Relaxed crystal structures

BaPbP (P4/nmm), relaxed in r2SCAN:
{"group": "P4/nmm", "origin": 2, "cell": {"a": 4.665, "c": 9.358}, "sites": [["Ba", "2c", 0.25, 0.25, 0.1708], ["Pb", "2c", 0.25, 0.25, 0.5562], ["P", "2c", 0.25, 0.25, 0.8273]]}

BaReOsP2 (I-4m2), relaxed in r2SCAN:
{"group": "I-4m2", "cell": {"a": 4.048, "c": 12.404}, "sites": [["Ba", "2a", 0, 0, 0], ["Re", "2c", 0, 0.5, 0.25], ["Os", "2d", 0, 0.5, 0.75], ["P", "4e", 0, 0, 0.3457]]}

BaIr2SiP (I4mm), relaxed in r2SCAN:
{"group": "I4mm", "cell": {"a": 4.013, "c": 12.794}, "sites": [["Ba", "2a", 0, 0, 0], ["Ir", "4b", 0, 0.5, 0.2436], ["Si", "2a", 0, 0, 0.3443], ["P", "2a", 0, 0, 0.6503]]}

BaOs2AsP (P4/mmm), relaxed in r2SCAN:
{"group": "P4/mmm", "cell": {"a": 4.1, "c": 12.443}, "sites": [["Ba", "1a", 0, 0, 0], ["Ba", "1d", 0.5, 0.5, 0.5], ["Os", "4i", 0, 0.5, 0.257], ["As", "2h", 0.5, 0.5, 0.1505], ["P", "2g", 0, 0, 0.345]]}

BaOs2SiP (I4mm), relaxed in PBE:
{"group": "I4mm", "cell": {"a": 4.176, "c": 11.653}, "sites": [["Ba", "2a", 0, 0, 0], ["Os", "4b", 0, 0.5, 0.2441], ["Si", "2a", 0, 0, 0.3424], ["P", "2a", 0, 0, 0.6532]]}

BaRu2AsP (P4/mmm), relaxed in r2SCAN:
{"group": "P4/mmm", "cell": {"a": 4.088, "c": 12.396}, "sites": [["Ba", "1a", 0, 0, 0], ["Ba", "1d", 0.5, 0.5, 0.5], ["Ru", "4i", 0, 0.5, 0.2572], ["As", "2h", 0.5, 0.5, 0.1527], ["P", "2g", 0, 0, 0.3441]]}

BaReOsP2 (P4/nmm), relaxed in PBE:
{"group": "P4/nmm", "origin": 2, "cell": {"a": 4.038, "c": 12.551}, "sites": [["Ba", "2c", 0.25, 0.25, 0.2524], ["Re", "2a", 0.75, 0.25, 0], ["Os", "2b", 0.75, 0.25, 0.5], ["P", "2c", 0.25, 0.25, 0.8969], ["P", "2c", 0.25, 0.25, 0.5941]]}

Ba3Re2Os4P6 (I4/mmm), relaxed in r2SCAN:
{"group": "I4/mmm", "cell": {"a": 4.027, "c": 37.523}, "sites": [["Ba", "2a", 0, 0, 0], ["Ba", "4e", 0, 0, 0.3348], ["Re", "4d", 0, 0.5, 0.25], ["Os", "8g", 0, 0.5, 0.0824], ["P", "4e", 0, 0, 0.4486], ["P", "4e", 0, 0, 0.1134], ["P", "4e", 0, 0, 0.216]]}
